Relaxed structures: La2Ni3P4

One point defect at a time was put into La2Ni3P4: P vacancy (3-fold site); Ni vacancy (site 2 of 3); La vacancy. The perfect cell has 36 atoms. Its lattice was held, and the atoms relaxed.

La2Ni3P4 (P-4m2), relaxed in PBEsol:
{"group": "P-4m2", "cell": {"a": 3.988, "c": 9.146}, "sites": [["La", "2g", 0, 0.5, 0.7356], ["Ni", "1a", 0, 0, 0], ["Ni", "1b", 0.5, 0.5, 0], ["Ni", "1d", 0, 0, 0.5], ["P", "2g", 0, 0.5, 0.1221], ["P", "2g", 0, 0.5, 0.3789]]}

La2Ni3P4 (P-4m2), relaxed in r2SCAN+rVV10:
{"group": "P-4m2", "cell": {"a": 4.02, "c": 9.191}, "sites": [["La", "2g", 0, 0.5, 0.2655], ["Ni", "1a", 0, 0, 0], ["Ni", "1b", 0.5, 0.5, 0], ["Ni", "1c", 0.5, 0.5, 0.5], ["P", "2g", 0, 0.5, 0.6223], ["P", "2g", 0, 0.5, 0.8793]]}

A neutral P vacancy (3-fold site) in La2Ni3P4 (P-4m2), 36-atom cell, relaxed in r2SCAN:
35
Lattice="0 8.0638 0 -8.0638 0 0 4.0319 4.0319 9.2267" pbc="T T T"
Ni 0 0.012 0.007
Ni 0 4.02 0.007
Ni -6.071 6.048 0.035
Ni -1.992 6.048 0.035
P -6.062 4.031 1.113
P -2.002 4.031 1.113
P -6.062 8.064 1.113
P -2.002 8.064 1.113
La -4.032 2.016 2.315
La -4.032 6.048 2.445
La 0 2.016 2.482
La 0 6.048 2.483
P -6.071 4.024 3.523
P -1.993 4.024 3.523
P -6.071 8.071 3.523
P -1.993 8.071 3.523
Ni -5.731 2.016 4.459
Ni -2.333 2.016 4.459
Ni -6.02 6.048 4.634
Ni -2.044 6.048 4.634
P -4.032 6.048 5.76
P 0 6.048 5.778
P -4.032 10.08 5.833
La -1.997 4.005 6.774
La 1.997 4.005 6.774
La -1.997 8.091 6.774
La 1.997 8.091 6.774
P -4.032 6.048 8.091
P 0 6.048 8.13
P -4.032 10.08 8.15
P 0 10.08 8.098
Ni -2.025 6.048 9.214
Ni 2.025 6.048 9.214
Ni 0 8.073 9.225
Ni 0 12.086 9.225

A neutral P vacancy (3-fold site) in La2Ni3P4 (P-4m2), 36-atom cell, relaxed in PBEsol:
35
Lattice="0 7.9756 0 -7.9756 0 0 3.9878 3.9878 9.1458" pbc="T T T"
Ni 0 0.015 0.003
Ni -3.988 3.999 0.002
Ni 0 3.973 0.003
Ni -5.992 5.982 0.032
Ni -1.984 5.982 0.032
Ni -3.988 7.964 0.002
P -5.994 3.985 1.121
P -1.981 3.985 1.121
P -5.994 7.978 1.121
P -1.981 7.978 1.121
La -3.988 1.994 2.314
La 0 1.994 2.444
La -3.988 5.982 2.416
La 0 5.982 2.435
P -6.011 3.987 3.496
P -1.965 3.987 3.496
P -6.011 7.976 3.496
P -1.965 7.976 3.496
Ni -5.707 1.994 4.434
Ni -2.269 1.994 4.434
Ni -5.962 5.982 4.59
Ni -2.013 5.982 4.59
P -3.988 5.982 5.691
P 0 5.982 5.709
P -3.988 9.969 5.767
La -1.976 3.96 6.721
La 1.976 3.96 6.721
La -1.976 8.003 6.721
La 1.976 8.003 6.721
P -3.988 5.982 8.004
P 0 5.982 8.042
P 0 9.969 8.016
P -3.988 9.969 8.068
Ni -1.999 5.982 9.134
Ni 1.999 5.982 9.134

A neutral P vacancy (3-fold site) in La2Ni3P4 (P-4m2), 36-atom cell, relaxed in r2SCAN+rVV10:
35
Lattice="0 8.0395 0 -8.0395 0 0 4.0197 4.0197 9.1914" pbc="T T T"
Ni 0 0.013 0.005
Ni -4.02 4.028 0
Ni 0 4.007 0.005
Ni -6.051 6.03 0.034
Ni -1.988 6.03 0.034
Ni -4.02 8.031 0
P -6.044 4.018 1.112
P -1.996 4.018 1.112
P -6.044 8.041 1.112
P -1.996 8.041 1.112
La -4.02 2.01 2.313
La -4.02 6.03 2.434
La 0 2.01 2.471
La 0 6.03 2.467
P -6.054 4.014 3.512
P -1.985 4.014 3.512
P -6.054 8.046 3.512
P -1.985 8.046 3.512
Ni -5.727 2.01 4.448
Ni -2.312 2.01 4.448
Ni -6.003 6.03 4.615
Ni -2.037 6.03 4.615
P -4.02 6.03 5.732
P 0 6.03 5.75
P -4.02 10.049 5.805
La -1.989 3.991 6.748
La 1.989 3.991 6.748
La -1.989 8.069 6.748
La 1.989 8.069 6.748
P -4.02 6.03 8.055
P 0 6.03 8.095
P -4.02 10.049 8.116
P 0 10.049 8.064
Ni -2.018 6.03 9.178
Ni 2.018 6.03 9.178

A neutral Ni vacancy (site 2 of 3) in La2Ni3P4 (P-4m2), 36-atom cell, relaxed in r2SCAN:
{"group": "I-4m2", "cell": {"a": 8.064, "c": 18.453}, "sites": [["La", "8i", 0, 0.2462, 0.87], ["La", "8i", 0, 0.2504, 0.3668], ["Ni", "2b", 0, 0, 0.5], ["Ni", "2c", 0, 0.5, 0.25], ["Ni", "2d", 0, 0.5, 0.75], ["Ni", "4e", 0, 0, 0.2497], ["Ni", "4f", 0, 0.5, 0.0002], ["Ni", "8g", 0.2486, 0.2486, 0.5], ["P", "8i", 0, 0.2504, 0.5603], ["P", "8i", 0, 0.2512, 0.6889], ["P", "8i", 0, 0.2515, 0.0608], ["P", "8i", 0, 0.2516, 0.1885]]}

A neutral Ni vacancy (site 2 of 3) in La2Ni3P4 (P-4m2), 36-atom cell, relaxed in PBEsol:
{"group": "I-4m2", "cell": {"a": 7.976, "c": 18.292}, "sites": [["La", "8i", 0, 0.2464, 0.8705], ["La", "8i", 0, 0.2507, 0.3676], ["Ni", "2b", 0, 0, 0.5], ["Ni", "2c", 0, 0.5, 0.25], ["Ni", "2d", 0, 0.5, 0.75], ["Ni", "4e", 0, 0, 0.2499], ["Ni", "4f", 0, 0.5, 0.0003], ["Ni", "8g", 0.2485, 0.2485, 0.5], ["P", "8i", 0, 0.2489, 0.0608], ["P", "8i", 0, 0.2504, 0.5613], ["P", "8i", 0, 0.2509, 0.6898], ["P", "8i", 0, 0.2512, 0.1893]]}

A neutral Ni vacancy (site 2 of 3) in La2Ni3P4 (P-4m2), 36-atom cell, relaxed in r2SCAN+rVV10:
{"group": "I-4m2", "cell": {"a": 8.039, "c": 18.383}, "sites": [["La", "8i", 0, 0.2462, 0.8701], ["La", "8i", 0, 0.2504, 0.367], ["Ni", "2b", 0, 0, 0.5], ["Ni", "2c", 0, 0.5, 0.25], ["Ni", "2d", 0, 0.5, 0.75], ["Ni", "4e", 0, 0, 0.2498], ["Ni", "4f", 0, 0.5, 0.0002], ["Ni", "8g", 0.2486, 0.2486, 0.5], ["P", "8i", 0, 0.2503, 0.5605], ["P", "8i", 0, 0.2508, 0.0607], ["P", "8i", 0, 0.2512, 0.6892], ["P", "8i", 0, 0.2515, 0.1887]]}

A neutral La vacancy in La2Ni3P4 (P-4m2), 36-atom cell, relaxed in r2SCAN:
35
Lattice="0 8.0638 0 -8.0638 0 0 4.0319 4.0319 9.2267" pbc="T T T"
Ni -4.032 0.018 0.012
Ni 0 0.022 0.007
Ni -6.064 2.016 0.011
Ni -2 2.016 0.011
Ni -4.032 4.014 0.012
Ni 0 4.01 0.007
Ni -6.059 6.048 0.025
Ni -2.005 6.048 0.025
P -6.07 4.013 1.16
P -1.994 4.013 1.16
P -6.07 8.082 1.16
P -1.994 8.082 1.16
La -4.032 2.016 2.467
La -4.032 6.048 2.457
La 0 6.048 2.454
P -6.067 4.01 3.454
P -1.997 4.01 3.454
P -6.067 8.086 3.454
P -1.997 8.086 3.454
Ni -1.962 2.016 4.563
Ni 1.962 2.016 4.563
Ni -6.047 6.048 4.597
Ni -2.017 6.048 4.597
P -4.032 6.048 5.736
P 0 6.048 5.746
P -4.032 10.08 5.719
P 0 10.08 5.736
La -2.015 4.028 6.758
La 2.015 4.028 6.758
La -2.015 8.068 6.758
La 2.015 8.068 6.758
P -4.032 6.048 8.112
P 0 6.048 8.133
P -4.032 10.08 8.134
P 0 10.08 8.127

A neutral La vacancy in La2Ni3P4 (P-4m2), 36-atom cell, relaxed in PBEsol:
35
Lattice="0 7.9756 0 -7.9756 0 0 3.9878 3.9878 9.1458" pbc="T T T"
Ni -3.988 0.014 0.011
Ni 0 0.015 0.003
Ni -5.995 1.994 0.01
Ni -1.98 1.994 0.01
Ni -3.988 3.974 0.011
Ni 0 3.972 0.003
Ni -5.992 5.982 0.022
Ni -1.983 5.982 0.022
P -6.005 3.969 1.157
P -1.971 3.969 1.157
P -6.005 7.995 1.157
P -1.971 7.995 1.157
La -3.988 1.994 2.43
La -3.988 5.982 2.421
La 0 5.982 2.418
P -5.997 3.968 3.446
P -1.978 3.968 3.446
P -5.997 7.995 3.446
P -1.978 7.995 3.446
Ni -1.952 1.994 4.531
Ni 1.952 1.994 4.531
Ni -5.982 5.982 4.557
Ni -1.993 5.982 4.557
P -3.988 5.982 5.669
P 0 5.982 5.682
P -3.988 9.969 5.653
P 0 9.969 5.668
La -1.992 3.984 6.715
La 1.992 3.984 6.715
La -1.992 7.979 6.715
La 1.992 7.979 6.715
P -3.988 5.982 8.022
P 0 5.982 8.043
P -3.988 9.969 8.036
P 0 9.969 8.04

A neutral La vacancy in La2Ni3P4 (P-4m2), 36-atom cell, relaxed in r2SCAN+rVV10:
35
Lattice="0 8.0395 0 -8.0395 0 0 4.0197 4.0197 9.1914" pbc="T T T"
Ni -4.02 0.018 0.012
Ni 0 0.022 0.006
Ni -6.046 2.01 0.011
Ni -1.994 2.01 0.011
Ni -4.02 4.002 0.012
Ni 0 3.998 0.006
Ni -6.04 6.03 0.024
Ni -2 6.03 0.024
P -6.053 3.999 1.158
P -1.987 3.999 1.158
P -6.053 8.06 1.158
P -1.987 8.06 1.158
La -4.02 6.03 2.447
La 0 6.03 2.44
La -4.02 2.01 2.455
P -6.055 3.996 3.445
P -1.985 3.996 3.445
P -6.055 8.063 3.445
P -1.985 8.063 3.445
Ni -1.955 2.01 4.546
Ni 1.955 2.01 4.546
Ni -6.03 6.03 4.58
Ni -2.01 6.03 4.58
P -4.02 6.03 5.708
P 0 6.03 5.72
P -4.02 10.049 5.692
P 0 10.049 5.708
La -2.008 4.015 6.735
La 2.008 4.015 6.735
La -2.008 8.044 6.735
La 2.008 8.044 6.735
P -4.02 6.03 8.075
P 0 6.03 8.099
P -4.02 10.049 8.098
P 0 10.049 8.094
